Relaxed point defects in In4Pd25Mo3 (P4mm)

Each is one defect in a periodic cell, named by the atoms that it adds and removes. Nearby atoms may have rearranged, and its site needn't be the most stable one. Unless it was free, the lattice is the bulk crystal's, which may come from another functional.

One interstitial C atom (CIn16Mo12Pd100), relaxed in r2SCAN with the lattice free:
129
Lattice="-7.9336 0 0 -7.9336 7.9546 0 19.834 -19.8865 -31.3859" pbc="T T T"
In 11.901 -15.911 -31.381
In 15.868 -15.911 -31.381
In 7.934 -11.934 -31.38
In 11.901 -11.934 -31.38
Pd 13.885 -17.9 -31.337
Pd 17.851 -17.9 -31.337
Pd 9.918 -13.923 -31.337
Pd 13.885 -13.922 -31.337
Pd 11.901 -17.899 -29.362
Pd 15.868 -17.899 -29.362
Pd 9.918 -15.911 -29.363
Pd 13.885 -15.911 -29.363
Pd 7.934 -13.923 -29.362
Pd 11.901 -13.923 -29.362
Pd 5.951 -11.934 -29.363
Pd 9.918 -11.934 -29.364
Pd 11.901 -15.911 -27.377
Pd 15.868 -15.911 -27.377
In 9.918 -13.922 -27.379
In 13.885 -13.922 -27.379
Pd 7.935 -11.934 -27.379
Pd 11.901 -11.934 -27.379
In 5.951 -9.945 -27.379
In 9.918 -9.946 -27.379
Pd 9.918 -15.911 -25.388
Pd 13.885 -15.911 -25.387
Pd 7.934 -13.922 -25.389
Pd 11.902 -13.922 -25.389
Pd 5.951 -11.934 -25.39
Pd 9.918 -11.934 -25.387
Pd 3.968 -9.945 -25.389
Pd 7.934 -9.945 -25.389
Pd 5.951 -13.92 -23.396
Pd 9.918 -13.92 -23.398
In 3.971 -11.934 -23.407
In 7.931 -11.934 -23.407
Pd 5.951 -9.948 -23.396
Pd 9.918 -9.948 -23.398
In 3.968 -7.957 -23.408
In 7.934 -7.957 -23.408
Pd 5.951 -11.934 -21.414
Pd 9.918 -11.934 -21.421
Pd 3.965 -9.944 -21.42
Pd 7.937 -9.944 -21.42
Pd 1.984 -7.957 -21.424
Pd 5.951 -7.957 -21.426
Pd 0.004 -5.969 -21.42
Pd 3.965 -5.969 -21.42
Pd 7.952 -11.934 -19.453
Pd 11.884 -11.934 -19.453
In 1.984 -9.942 -19.384
In 5.951 -9.921 -19.408
Pd 0.016 -7.957 -19.442
Pd 3.952 -7.957 -19.442
In 1.984 -5.971 -19.384
In 5.951 -5.992 -19.408
Pd -1.983 -3.979 -17.515
Pd 5.951 -7.957 -17.387
Pd 3.944 -9.934 -17.348
Pd 7.958 -9.934 -17.348
Pd 1.984 -7.957 -17.306
Pd 0.024 -5.979 -17.348
Pd 3.944 -5.979 -17.348
Pd 1.984 -3.979 -17.332
Mo 3.969 -7.957 -15.46
Mo 7.933 -7.957 -15.46
C -1.983 -3.979 -15.456
Pd 5.951 -6.09 -15.433
Pd 1.984 -5.972 -15.438
Mo 0.049 -3.979 -15.442
Mo 3.919 -3.979 -15.442
Pd -5.949 -1.987 -15.438
Pd -1.983 -1.869 -15.433
Pd 1.984 -7.957 -13.51
Pd 0.023 -5.978 -13.47
Pd 3.945 -5.978 -13.47
Pd 1.984 -3.979 -13.497
Pd -3.988 -1.98 -13.47
Pd 0.023 -1.98 -13.47
Pd 5.951 -7.957 -13.445
Pd -1.983 -3.979 -13.359
Mo 1.984 -5.97 -11.507
Mo 5.951 -5.988 -11.505
Pd 0.026 -3.979 -11.542
Pd 3.942 -3.979 -11.542
Mo -5.949 -1.988 -11.507
Mo -1.983 -1.971 -11.505
Pd -7.924 -0.002 -11.548
Pd -3.975 -0.002 -11.548
Pd -0.002 -5.969 -9.702
Pd 3.971 -5.969 -9.702
Pd -1.983 -3.979 -9.713
Pd 1.984 -3.979 -9.694
Pd -3.963 -1.99 -9.702
Pd -0.002 -1.99 -9.702
Pd -5.949 -0.002 -9.701
Pd -1.983 -0.002 -9.695
Pd 0 -3.979 -7.72
Pd 3.969 -3.979 -7.72
Pd -1.983 -1.994 -7.712
Pd 1.984 -1.991 -7.714
Pd -3.967 -0.002 -7.718
Pd 0.002 -0.002 -7.718
Pd -9.916 1.99 -7.712
Pd -5.949 1.987 -7.714
Pd -3.966 -1.991 -5.727
Pd 0.001 -1.991 -5.727
Pd -5.949 -0.002 -5.728
Pd -1.983 -0.002 -5.729
Pd -7.932 1.987 -5.727
Pd -3.966 1.987 -5.727
Pd -9.916 3.975 -5.727
Pd -5.949 3.975 -5.729
Mo -1.983 -1.99 -3.904
Mo 1.984 -1.991 -3.904
Pd -3.965 -0.002 -3.884
Pd 0 -0.002 -3.884
Mo -5.949 1.987 -3.904
Mo -1.983 1.986 -3.904
Pd -7.932 3.975 -3.883
Pd -3.967 3.975 -3.883
Pd -5.949 -0.002 -2.021
Pd -1.983 -0.002 -2.02
Pd -7.933 1.986 -2.022
Pd -3.966 1.986 -2.022
Pd -9.916 3.975 -2.021
Pd -5.949 3.975 -2.019
Pd -11.9 5.964 -2.022
Pd -7.933 5.964 -2.022
